Relaxed structures from a DFT study of Nb at the coincidence interface of Mo(110) with O-terminated α-quartz SiO2(0001)

They can include metastable forms and reference structures, such as a clean host or a free molecule. Learned potentials proposed many of the starting structures, and made any amorphous part.

A slab (Mo100NbO72Si30, net moment 3.5 μB), relaxed in r2SCAN with the first 35 atoms held:
203
Lattice="-5.4572 7.7176 0 -11.8239 -5.1451 0 0 0 35.64" pbc="T T F"
Si -12.531 -2.792 15.338
Si -7.523 -2.19 15.453
Si -14.877 1.474 15.468
Si -10.098 1.715 15.466
Si -5.642 1.717 15.479
Si -8.305 5.784 15.452
O -11.284 -2.181 16.149
O -13.486 1.748 16.289
O -7.02 1.66 16.337
O -9.639 5.588 16.342
O -8.462 -3.113 16.423
O -1.855 1.932 16.425
O -6.837 -1.115 16.478
O -10.925 0.724 16.47
O -9.459 2.805 16.505
O -16.039 1.476 16.639
O -4.506 1.902 16.625
O -7.241 6.363 16.605
Mo -7.851 2.904 17.947
Mo -13.236 3.101 17.922
Mo -7.103 0.399 17.982
Mo -1.542 0.508 18.017
Mo -12.432 0.595 17.952
Mo -11.426 -2.147 18.101
Mo -5.852 -2.061 18.081
Mo -5.995 5.548 18.121
Mo -8.857 -2.112 18.238
Mo -9.684 0.322 18.194
Mo -16.141 3.01 18.227
Mo -5.123 3.145 18.238
Mo -2.332 3.076 18.17
Mo -10.656 3.222 18.189
Mo -8.697 5.745 18.187
Mo -15.092 0.411 18.263
Mo -4.177 0.569 18.258
O -3.885 0.285 6.49
O -6.861 4.26 6.544
O -13.827 -0.552 6.609
O -9.39 -0.783 6.689
O -11.234 -4.004 6.813
O -12.019 2.921 6.924
O -3.336 3.763 7.006
O -8.006 1.275 7.314
O -9.924 -3.287 7.415
O -9.959 5.659 7.541
O -5.911 -2.204 7.77
Si -3.975 -0.499 7.882
Si -8.972 0.088 7.99
O -8.261 2.531 7.992
Si -6.903 3.516 7.964
Si -13.983 -1.16 8.094
Si -11.825 3.933 8.133
Si -10.669 -4.453 8.261
O -5.565 2.69 8.345
O -15.461 1.845 8.548
O -2.563 -0.825 8.641
O -13.083 -2.359 8.65
O -10.207 0.739 8.814
O -4.871 0.251 9.015
O -13.185 4.335 8.969
O -8.113 -0.749 9.073
O -10.796 3.301 9.224
O -7.203 4.45 9.263
O -14.233 -0.262 9.405
O -11.474 -4.1 9.623
Si -5.306 1.69 9.577
Si -7.911 5.78 9.809
Si -7.826 -2.08 9.921
Si -15.125 0.99 9.876
Si -10.45 1.889 9.911
Si -12.439 -2.867 10.034
O -9.356 5.406 10.409
O -6.639 1.543 10.456
O -4.19 2.333 10.562
O -4.633 5.591 10.605
O -6.486 -1.938 10.799
O -11.575 -1.733 10.807
O -11.697 1.452 10.847
O -14.293 1.87 10.945
O -9.183 2.037 10.904
O -9.025 -2.301 10.971
O -1.721 1.794 11.103
O -7.073 6.388 11.055
Si -5.056 -2.098 11.48
Si -7.754 1.778 11.565
Si -3.104 2.328 11.738
Si -5.654 6.102 11.741
Si -10.323 -1.904 11.811
Si -12.939 1.744 11.807
O -4.794 -0.742 12.315
O -16.899 2.284 12.415
O -2.979 3.818 12.371
O -7.729 0.448 12.497
O -7.443 3.04 12.532
O -10.475 4.388 12.546
O -12.765 3.136 12.632
O -10.127 -0.535 12.662
O -10.543 -3.06 12.905
O -13.062 0.549 12.896
O -3.478 1.388 12.995
O -5.821 5.045 12.952
Si -13.954 -0.615 13.542
Si -8.8 -0.183 13.512
Si -4.159 0.045 13.539
Si -11.521 3.65 13.52
Si -10.945 -4.451 13.56
Si -6.674 3.887 13.647
O -8.306 -1.534 14.227
O -13.037 -1.719 14.263
O -3.034 -0.809 14.323
O -10.914 2.356 14.259
O -15.162 2.643 14.402
O -5.64 2.99 14.502
O -12.146 -4.183 14.613
O -5.335 0.403 14.608
O -14.885 0.048 14.709
O -8.981 0.843 14.734
O -7.734 4.464 14.744
O -11.862 4.626 14.754
Mo -11.515 1.795 20.224
Mo -8.725 1.765 20.245
Mo -12.398 -3.367 20.34
Mo -9.656 -3.391 20.312
Mo -13.249 -0.811 20.317
Mo -10.595 -0.781 20.33
Mo -7.819 -0.831 20.331
Mo -5.131 -0.786 20.291
Mo -14.176 1.761 20.282
Mo -6.05 1.795 20.289
Mo -3.265 1.77 20.311
Mo -9.641 4.335 20.302
Mo -12.405 4.379 20.337
Mo -6.946 4.356 20.297
Mo -4.182 4.354 20.349
Mo -5.144 6.934 20.295
Mo -2.355 -0.797 20.371
Mo -8.76 -2.07 22.546
Mo -6.012 -2.096 22.532
Mo -15.112 0.491 22.545
Mo -12.375 0.494 22.547
Mo -9.671 0.498 22.515
Mo -6.931 0.482 22.539
Mo -5.11 3.047 22.549
Mo -13.288 3.059 22.533
Mo -10.552 3.056 22.523
Mo -7.841 3.055 22.535
Mo -8.756 5.639 22.543
Mo -11.47 -2.1 22.568
Mo -4.206 0.488 22.557
Mo -1.473 0.487 22.556
Mo -16.017 3.054 22.554
Mo -2.374 3.068 22.564
Mo -6.016 5.62 22.564
Mo -12.38 -3.37 24.794
Mo -9.652 -3.38 24.783
Mo -13.299 -0.802 24.775
Mo -10.565 -0.803 24.788
Mo -7.839 -0.796 24.755
Mo -5.103 -0.794 24.777
Mo -2.374 -0.794 24.79
Mo -14.205 1.773 24.776
Mo -11.476 1.767 24.761
Mo -8.748 1.774 24.756
Mo -6.02 1.78 24.761
Mo -3.289 1.773 24.783
Mo -12.384 4.347 24.751
Mo -9.658 4.345 24.76
Mo -4.196 4.344 24.786
Mo -6.928 4.351 24.761
Mo -5.103 6.923 24.78
Mo -11.484 -2.084 27.038
Mo -8.741 -2.099 27.01
Mo -6.024 -2.082 26.998
Mo -15.113 0.489 26.988
Mo -12.388 0.498 27.003
Mo -9.664 0.477 27.017
Mo -6.927 0.488 27.004
Mo -4.203 0.496 27.008
Mo -1.469 0.492 27.039
Mo -7.836 3.05 27.003
Mo -16.043 3.075 27.038
Mo -13.291 3.053 26.997
Mo -10.568 3.073 27.006
Mo -5.102 3.06 27.012
Mo -2.355 3.056 27.029
Mo -8.737 5.634 27.02
Mo -6.009 5.627 27.004
Mo -9.581 -3.344 29.097
Mo -2.403 -0.87 29.089
Mo -10.534 -0.764 29.088
Mo -7.803 -0.778 29.13
Mo -5.144 -0.813 29.131
Mo -13.323 -0.678 29.111
Mo -14.168 1.771 29.135
Mo -11.475 1.82 29.13
Mo -8.745 1.772 29.131
Mo -6.034 1.769 29.145
Mo -9.657 4.339 29.13
Mo -6.937 4.302 29.138
Mo -12.402 4.356 29.139
Mo -4.222 4.369 29.134
Mo -5.088 6.826 29.099
Nb -3.295 1.764 29.216

A slab (Mo100NbO72Si30, net moment 3.5 μB), relaxed in r2SCAN with the first 35 atoms held:
203
Lattice="-5.4572 7.7176 0 -11.8239 -5.1451 0 0 0 35.64" pbc="T T F"
Si -12.531 -2.792 15.338
Si -7.523 -2.19 15.453
Si -14.877 1.474 15.468
Si -10.098 1.715 15.466
Si -5.642 1.717 15.479
Si -8.305 5.784 15.452
O -11.284 -2.181 16.149
O -13.486 1.748 16.289
O -7.02 1.66 16.337
O -9.639 5.588 16.342
O -8.462 -3.113 16.423
O -1.855 1.932 16.425
O -6.837 -1.115 16.478
O -10.925 0.724 16.47
O -9.459 2.805 16.505
O -16.039 1.476 16.639
O -4.506 1.902 16.625
O -7.241 6.363 16.605
Mo -7.851 2.904 17.947
Mo -13.236 3.101 17.922
Mo -7.103 0.399 17.982
Mo -1.542 0.508 18.017
Mo -12.432 0.595 17.952
Mo -11.426 -2.147 18.101
Mo -5.852 -2.061 18.081
Mo -5.995 5.548 18.121
Mo -8.857 -2.112 18.238
Mo -9.684 0.322 18.194
Mo -16.141 3.01 18.227
Mo -5.123 3.145 18.238
Mo -2.332 3.076 18.17
Mo -10.656 3.222 18.189
Mo -8.697 5.745 18.187
Mo -15.092 0.411 18.263
Mo -4.177 0.569 18.258
O -3.888 0.282 6.488
O -6.86 4.263 6.543
O -13.825 -0.554 6.608
O -9.393 -0.781 6.69
O -11.233 -4.004 6.813
O -12.023 2.918 6.926
O -3.334 3.761 7.005
O -7.999 1.273 7.318
O -9.921 -3.289 7.414
O -9.959 5.657 7.542
O -5.913 -2.205 7.769
Si -3.977 -0.501 7.881
Si -8.971 0.089 7.991
O -8.261 2.532 7.987
Si -6.904 3.517 7.962
Si -13.982 -1.162 8.093
Si -11.828 3.932 8.134
Si -10.668 -4.453 8.26
O -5.565 2.691 8.343
O -15.461 1.843 8.547
O -13.082 -2.36 8.65
O -2.564 -0.825 8.639
O -10.206 0.741 8.813
O -4.872 0.25 9.013
O -13.187 4.334 8.97
O -8.114 -0.749 9.074
O -10.798 3.301 9.224
O -7.203 4.45 9.262
O -14.232 -0.263 9.404
O -11.471 -4.1 9.622
Si -5.306 1.69 9.575
Si -7.911 5.781 9.808
Si -7.826 -2.08 9.922
Si -15.125 0.989 9.875
Si -10.45 1.89 9.911
Si -12.437 -2.868 10.034
O -9.354 5.405 10.41
O -6.637 1.544 10.457
O -4.187 2.333 10.559
O -4.631 5.59 10.606
O -6.484 -1.939 10.797
O -11.574 -1.733 10.806
O -11.695 1.451 10.849
O -14.292 1.87 10.942
O -9.182 2.039 10.901
O -9.024 -2.299 10.974
O -1.719 1.794 11.104
O -7.071 6.389 11.053
Si -5.056 -2.099 11.48
Si -7.753 1.778 11.564
Si -3.104 2.327 11.736
Si -5.654 6.101 11.74
Si -10.323 -1.903 11.812
Si -12.939 1.744 11.807
O -4.794 -0.744 12.315
O -16.898 2.282 12.416
O -2.98 3.817 12.37
O -7.731 0.446 12.495
O -7.444 3.038 12.533
O -10.476 4.386 12.546
O -12.766 3.136 12.632
O -10.129 -0.534 12.664
O -10.543 -3.061 12.904
O -13.063 0.549 12.895
O -3.479 1.387 12.993
O -5.823 5.044 12.951
Si -13.954 -0.615 13.541
Si -8.801 -0.183 13.512
Si -4.159 0.045 13.538
Si -11.522 3.649 13.52
Si -10.945 -4.452 13.56
Si -6.674 3.886 13.647
O -8.306 -1.534 14.228
O -13.037 -1.719 14.264
O -3.034 -0.809 14.324
O -10.915 2.356 14.259
O -15.162 2.643 14.403
O -5.639 2.991 14.503
O -12.146 -4.182 14.612
O -5.335 0.403 14.607
O -14.885 0.048 14.708
O -8.98 0.844 14.733
O -7.734 4.464 14.744
O -11.862 4.626 14.753
Mo -11.516 1.794 20.224
Mo -8.725 1.764 20.244
Mo -12.398 -3.368 20.341
Mo -9.656 -3.391 20.313
Mo -13.25 -0.813 20.318
Mo -10.595 -0.781 20.329
Mo -7.818 -0.831 20.333
Mo -5.13 -0.786 20.293
Mo -14.177 1.759 20.282
Mo -6.051 1.795 20.288
Mo -3.265 1.77 20.311
Mo -9.642 4.334 20.301
Mo -12.405 4.379 20.337
Mo -6.947 4.357 20.299
Mo -4.183 4.353 20.348
Mo -5.145 6.934 20.295
Mo -2.356 -0.797 20.372
Mo -8.76 -2.07 22.545
Mo -6.01 -2.094 22.535
Mo -15.113 0.492 22.544
Mo -12.374 0.492 22.546
Mo -9.671 0.497 22.515
Mo -6.933 0.482 22.537
Mo -13.287 3.059 22.533
Mo -10.551 3.057 22.525
Mo -7.842 3.055 22.536
Mo -8.753 5.641 22.55
Mo -11.47 -2.103 22.57
Mo -4.209 0.49 22.554
Mo -1.474 0.488 22.556
Mo -5.112 3.047 22.55
Mo -16.018 3.051 22.554
Mo -2.376 3.068 22.562
Mo -6.015 5.618 22.563
Mo -12.382 -3.368 24.794
Mo -9.647 -3.38 24.781
Mo -13.298 -0.799 24.77
Mo -10.561 -0.8 24.785
Mo -7.838 -0.797 24.756
Mo -5.109 -0.8 24.772
Mo -2.385 -0.803 24.782
Mo -14.202 1.768 24.773
Mo -11.476 1.767 24.76
Mo -8.745 1.773 24.76
Mo -6.023 1.78 24.762
Mo -3.29 1.774 24.79
Mo -12.387 4.342 24.75
Mo -9.66 4.339 24.763
Mo -4.198 4.345 24.785
Mo -6.933 4.351 24.763
Mo -5.108 6.923 24.786
Mo -11.476 -2.074 27.023
Mo -8.735 -2.097 27.014
Mo -6.025 -2.089 27.001
Mo -15.111 0.48 26.991
Mo -12.39 0.494 27.006
Mo -9.665 0.477 27.019
Mo -6.924 0.485 27.009
Mo -4.214 0.497 27.021
Mo -13.292 3.046 27
Mo -7.841 3.044 27.012
Mo -16.003 3.071 27.032
Mo -10.572 3.069 27.008
Mo -5.123 3.074 27.004
Mo -2.375 3.081 27.038
Mo -8.737 5.641 27.034
Mo -6.014 5.619 27.019
Nb -1.446 0.512 27.1
Mo -9.59 -3.342 29.097
Mo -2.439 -0.868 29.149
Mo -10.541 -0.773 29.085
Mo -7.801 -0.772 29.133
Mo -5.154 -0.843 29.14
Mo -13.317 -0.707 29.111
Mo -14.163 1.752 29.143
Mo -11.478 1.809 29.136
Mo -8.755 1.766 29.136
Mo -6.012 1.766 29.149
Mo -3.39 1.752 29.111
Mo -12.404 4.344 29.142
Mo -9.667 4.335 29.14
Mo -6.942 4.298 29.149
Mo -5.073 6.794 29.118
Mo -4.237 4.357 29.155

A slab (Mo100NbO72Si30, net moment 3.5 μB), relaxed in r2SCAN with the first 35 atoms held:
203
Lattice="-5.4572 7.7176 0 -11.8239 -5.1451 0 0 0 35.64" pbc="T T F"
Si -12.531 -2.792 15.338
Si -7.523 -2.19 15.453
Si -14.877 1.474 15.468
Si -10.098 1.715 15.466
Si -5.642 1.717 15.479
Si -8.305 5.784 15.452
O -11.284 -2.181 16.149
O -13.486 1.748 16.289
O -7.02 1.66 16.337
O -9.639 5.588 16.342
O -8.462 -3.113 16.423
O -1.855 1.932 16.425
O -6.837 -1.115 16.478
O -10.925 0.724 16.47
O -9.459 2.805 16.505
O -16.039 1.476 16.639
O -4.506 1.902 16.625
O -7.241 6.363 16.605
Mo -7.851 2.904 17.947
Mo -13.236 3.101 17.922
Mo -7.103 0.399 17.982
Mo -1.542 0.508 18.017
Mo -12.432 0.595 17.952
Mo -11.426 -2.147 18.101
Mo -5.852 -2.061 18.081
Mo -5.995 5.548 18.121
Mo -8.857 -2.112 18.238
Mo -9.684 0.322 18.194
Mo -16.141 3.01 18.227
Mo -5.123 3.145 18.238
Mo -2.332 3.076 18.17
Mo -10.656 3.222 18.189
Mo -8.697 5.745 18.187
Mo -15.092 0.411 18.263
Mo -4.177 0.569 18.258
O -3.89 0.283 6.489
O -6.86 4.26 6.542
O -13.823 -0.552 6.608
O -9.389 -0.783 6.691
O -11.234 -4.005 6.813
O -12.024 2.918 6.926
O -3.332 3.763 7.002
O -8.002 1.274 7.317
O -9.923 -3.288 7.413
O -9.96 5.657 7.543
O -5.913 -2.206 7.769
Si -3.977 -0.5 7.882
Si -8.971 0.088 7.991
O -8.26 2.532 7.99
Si -6.903 3.516 7.963
Si -13.981 -1.16 8.092
Si -11.827 3.931 8.133
Si -10.669 -4.453 8.26
O -5.565 2.691 8.344
O -15.461 1.844 8.547
O -13.082 -2.359 8.65
O -2.565 -0.825 8.639
O -10.206 0.74 8.813
O -4.872 0.251 9.014
O -13.187 4.335 8.97
O -8.113 -0.748 9.075
O -10.798 3.3 9.224
O -7.202 4.452 9.261
O -14.232 -0.262 9.403
O -11.472 -4.1 9.622
Si -5.306 1.69 9.576
Si -7.91 5.781 9.807
Si -7.826 -2.08 9.922
Si -15.125 0.99 9.875
Si -10.45 1.889 9.911
Si -12.438 -2.867 10.034
O -9.353 5.405 10.411
O -6.638 1.545 10.457
O -4.189 2.333 10.561
O -4.631 5.59 10.606
O -6.484 -1.939 10.798
O -11.574 -1.732 10.806
O -11.695 1.45 10.848
O -14.292 1.87 10.943
O -9.183 2.038 10.902
O -9.024 -2.3 10.974
O -1.719 1.794 11.103
O -7.07 6.39 11.052
Si -5.055 -2.098 11.48
Si -7.754 1.778 11.565
Si -3.104 2.328 11.737
Si -5.653 6.101 11.74
Si -10.323 -1.903 11.812
Si -12.938 1.744 11.807
O -4.793 -0.742 12.315
O -16.897 2.282 12.416
O -2.979 3.818 12.37
O -7.731 0.446 12.495
O -7.445 3.039 12.533
O -10.474 4.388 12.547
O -12.764 3.136 12.631
O -10.129 -0.535 12.664
O -10.543 -3.061 12.904
O -13.063 0.55 12.896
O -3.478 1.388 12.994
O -5.823 5.044 12.95
Si -13.954 -0.615 13.541
Si -8.801 -0.183 13.512
Si -4.159 0.045 13.538
Si -11.521 3.65 13.52
Si -10.945 -4.451 13.56
Si -6.675 3.886 13.647
O -8.307 -1.534 14.228
O -13.037 -1.718 14.264
O -3.034 -0.809 14.323
O -10.914 2.356 14.259
O -15.162 2.643 14.403
O -5.64 2.991 14.503
O -12.146 -4.182 14.613
O -5.335 0.403 14.608
O -14.885 0.048 14.709
O -8.981 0.844 14.734
O -7.734 4.464 14.744
O -11.863 4.626 14.753
Mo -11.515 1.796 20.227
Mo -8.726 1.765 20.245
Mo -12.398 -3.367 20.338
Mo -9.655 -3.392 20.313
Mo -13.249 -0.811 20.317
Mo -10.595 -0.781 20.329
Mo -7.819 -0.831 20.332
Mo -5.132 -0.785 20.29
Mo -14.177 1.759 20.283
Mo -6.052 1.794 20.287
Mo -3.266 1.771 20.311
Mo -9.641 4.336 20.303
Mo -12.405 4.38 20.336
Mo -6.947 4.356 20.297
Mo -4.183 4.353 20.349
Mo -5.145 6.934 20.295
Mo -2.356 -0.797 20.37
Mo -8.759 -2.071 22.546
Mo -6.012 -2.095 22.535
Mo -15.112 0.492 22.543
Mo -12.374 0.491 22.547
Mo -9.67 0.497 22.515
Mo -6.933 0.484 22.537
Mo -13.287 3.059 22.539
Mo -10.554 3.055 22.525
Mo -7.842 3.055 22.537
Mo -8.757 5.638 22.541
Mo -11.467 -2.102 22.566
Mo -4.207 0.489 22.555
Mo -1.476 0.489 22.554
Mo -5.111 3.049 22.553
Mo -16.02 3.054 22.552
Mo -2.372 3.067 22.56
Mo -6.019 5.622 22.564
Mo -12.382 -3.369 24.791
Mo -9.65 -3.378 24.786
Mo -13.29 -0.807 24.769
Mo -10.561 -0.804 24.787
Mo -7.842 -0.797 24.759
Mo -5.104 -0.797 24.772
Mo -2.381 -0.789 24.792
Mo -14.2 1.78 24.766
Mo -11.47 1.77 24.761
Mo -8.749 1.773 24.76
Mo -6.023 1.776 24.764
Mo -3.29 1.773 24.786
Mo -12.385 4.346 24.753
Mo -9.656 4.346 24.764
Mo -4.2 4.335 24.776
Mo -6.936 4.352 24.762
Mo -5.111 6.929 24.777
Mo -11.479 -2.091 27.039
Mo -8.738 -2.098 27.017
Mo -6.02 -2.079 27.002
Nb -15.112 0.486 26.995
Mo -12.374 0.494 27.01
Mo -9.673 0.476 27.024
Mo -6.928 0.485 27.007
Mo -4.209 0.501 27.019
Mo -1.467 0.495 27.045
Mo -7.839 3.044 27.012
Mo -16.05 3.091 27.048
Mo -13.281 3.057 27.005
Mo -10.567 3.078 27.01
Mo -5.122 3.065 27.003
Mo -8.731 5.644 27.028
Mo -6.028 5.628 27.015
Mo -2.351 3.029 27.051
Mo -9.576 -3.346 29.107
Mo -10.543 -0.773 29.098
Mo -7.801 -0.768 29.131
Mo -5.149 -0.83 29.134
Mo -2.405 -0.817 29.098
Mo -13.3 -0.705 29.116
Mo -11.474 1.82 29.143
Mo -8.753 1.771 29.138
Mo -6.007 1.766 29.145
Mo -3.37 1.757 29.112
Mo -6.927 4.3 29.147
Mo -12.396 4.355 29.146
Mo -9.652 4.352 29.136
Mo -5.102 6.828 29.115
Mo -14.154 1.775 29.158
Mo -4.245 4.349 29.16

A slab (Mo100NbO72Si30, net moment 3.5 μB), relaxed in r2SCAN with the first 35 atoms held:
203
Lattice="-5.4572 7.7176 0 -11.8239 -5.1451 0 0 0 35.64" pbc="T T F"
Si -12.531 -2.792 15.338
Si -7.523 -2.19 15.453
Si -14.877 1.474 15.468
Si -10.098 1.715 15.466
Si -5.642 1.717 15.479
Si -8.305 5.784 15.452
O -11.284 -2.181 16.149
O -13.486 1.748 16.289
O -7.02 1.66 16.337
O -9.639 5.588 16.342
O -8.462 -3.113 16.423
O -1.855 1.932 16.425
O -6.837 -1.115 16.478
O -10.925 0.724 16.47
O -9.459 2.805 16.505
O -16.039 1.476 16.639
O -4.506 1.902 16.625
O -7.241 6.363 16.605
Mo -7.851 2.904 17.947
Mo -13.236 3.101 17.922
Mo -7.103 0.399 17.982
Mo -1.542 0.508 18.017
Mo -12.432 0.595 17.952
Mo -11.426 -2.147 18.101
Mo -5.852 -2.061 18.081
Mo -5.995 5.548 18.121
Mo -8.857 -2.112 18.238
Mo -9.684 0.322 18.194
Mo -16.141 3.01 18.227
Mo -5.123 3.145 18.238
Mo -2.332 3.076 18.17
Mo -10.656 3.222 18.189
Mo -8.697 5.745 18.187
Mo -15.092 0.411 18.263
Mo -4.177 0.569 18.258
O -3.887 0.284 6.49
O -6.86 4.26 6.543
O -13.825 -0.554 6.609
O -9.39 -0.783 6.689
O -11.234 -4.003 6.814
O -12.021 2.919 6.925
O -3.335 3.763 7.005
O -8.006 1.276 7.314
O -9.923 -3.286 7.417
O -9.959 5.659 7.542
O -5.912 -2.205 7.769
Si -3.976 -0.5 7.882
Si -8.972 0.088 7.99
O -8.261 2.532 7.991
Si -6.903 3.516 7.964
Si -13.983 -1.161 8.093
Si -11.826 3.932 8.133
Si -10.669 -4.452 8.261
O -5.565 2.691 8.345
O -15.461 1.844 8.548
O -2.564 -0.824 8.64
O -13.084 -2.36 8.651
O -10.206 0.739 8.814
O -4.872 0.251 9.014
O -13.185 4.335 8.969
O -8.113 -0.749 9.073
O -10.797 3.301 9.224
O -7.203 4.451 9.262
O -14.233 -0.261 9.404
O -11.474 -4.101 9.623
Si -5.307 1.69 9.577
Si -7.911 5.781 9.808
Si -7.826 -2.079 9.921
Si -15.125 0.99 9.875
Si -10.45 1.889 9.911
Si -12.439 -2.868 10.035
O -9.355 5.406 10.41
O -6.64 1.544 10.456
O -4.19 2.333 10.562
O -4.632 5.591 10.605
O -6.485 -1.938 10.799
O -11.576 -1.733 10.807
O -11.697 1.451 10.847
O -14.294 1.87 10.944
O -9.184 2.037 10.904
O -9.026 -2.3 10.97
O -1.721 1.793 11.104
O -7.072 6.388 11.054
Si -5.056 -2.098 11.48
Si -7.754 1.778 11.565
Si -3.104 2.328 11.738
Si -5.654 6.101 11.74
Si -10.324 -1.903 11.811
Si -12.939 1.744 11.807
O -4.794 -0.742 12.315
O -16.898 2.283 12.416
O -2.979 3.818 12.371
O -7.73 0.447 12.496
O -7.444 3.039 12.533
O -10.475 4.388 12.546
O -12.765 3.136 12.632
O -10.128 -0.535 12.663
O -10.543 -3.061 12.904
O -13.062 0.55 12.895
O -3.479 1.388 12.995
O -5.822 5.044 12.951
Si -13.954 -0.615 13.541
Si -8.8 -0.184 13.512
Si -4.159 0.045 13.539
Si -11.521 3.65 13.52
Si -10.945 -4.451 13.559
Si -6.674 3.886 13.647
O -8.307 -1.534 14.228
O -13.037 -1.719 14.264
O -3.034 -0.809 14.324
O -10.914 2.356 14.259
O -15.162 2.643 14.403
O -5.639 2.99 14.503
O -12.146 -4.182 14.612
O -5.335 0.403 14.608
O -14.885 0.048 14.709
O -8.981 0.843 14.734
O -7.734 4.464 14.744
O -11.862 4.626 14.753
Mo -11.515 1.796 20.225
Mo -8.726 1.764 20.245
Mo -12.398 -3.367 20.34
Mo -9.655 -3.39 20.313
Mo -13.249 -0.811 20.317
Mo -10.595 -0.781 20.33
Mo -7.818 -0.831 20.333
Mo -5.132 -0.785 20.291
Mo -14.177 1.759 20.282
Mo -6.051 1.795 20.288
Mo -3.264 1.77 20.312
Mo -9.642 4.336 20.303
Mo -12.406 4.378 20.337
Mo -6.947 4.356 20.295
Mo -4.182 4.352 20.349
Mo -5.144 6.934 20.294
Mo -2.354 -0.797 20.37
Mo -8.76 -2.07 22.547
Mo -6.011 -2.093 22.538
Mo -15.112 0.492 22.545
Mo -12.376 0.492 22.549
Mo -9.671 0.498 22.515
Mo -6.935 0.484 22.537
Mo -5.113 3.048 22.547
Mo -13.287 3.061 22.536
Mo -10.554 3.056 22.525
Mo -7.844 3.057 22.533
Mo -8.755 5.637 22.54
Mo -11.469 -2.101 22.569
Mo -4.206 0.488 22.553
Mo -1.471 0.486 22.555
Mo -16.017 3.053 22.554
Mo -2.374 3.066 22.565
Mo -6.014 5.619 22.563
Mo -12.379 -3.369 24.797
Mo -9.652 -3.38 24.786
Mo -13.294 -0.798 24.774
Mo -10.562 -0.801 24.79
Mo -7.842 -0.797 24.758
Mo -5.11 -0.804 24.762
Mo -2.369 -0.797 24.789
Mo -14.206 1.772 24.78
Mo -11.472 1.769 24.763
Mo -8.75 1.777 24.758
Mo -6.027 1.785 24.758
Mo -3.283 1.784 24.771
Mo -12.388 4.341 24.753
Mo -9.657 4.343 24.764
Mo -4.193 4.346 24.788
Mo -6.932 4.353 24.758
Mo -5.102 6.922 24.782
Mo -11.481 -2.079 27.034
Mo -8.743 -2.105 27.016
Mo -6.027 -2.087 27.006
Mo -15.108 0.489 26.994
Mo -12.389 0.493 27.009
Mo -9.66 0.479 27.023
Mo -6.944 0.486 27.009
Nb -4.204 0.503 27.012
Mo -1.445 0.495 27.048
Mo -13.289 3.049 27.004
Mo -16.045 3.071 27.043
Mo -10.571 3.071 27.012
Mo -7.839 3.054 27.017
Mo -5.119 3.088 27.001
Mo -2.355 3.054 27.049
Mo -8.73 5.625 27.031
Mo -6.007 5.625 27.017
Mo -9.587 -3.342 29.099
Mo -10.541 -0.77 29.09
Mo -7.799 -0.766 29.139
Mo -2.399 -0.83 29.098
Mo -13.311 -0.698 29.113
Mo -14.171 1.758 29.136
Mo -11.469 1.818 29.137
Mo -8.754 1.775 29.147
Mo -3.358 1.795 29.138
Mo -12.404 4.347 29.145
Mo -9.656 4.35 29.143
Mo -4.226 4.352 29.146
Mo -5.084 6.817 29.111
Mo -5.16 -0.841 29.158
Mo -6.003 1.777 29.154
Mo -6.93 4.299 29.155
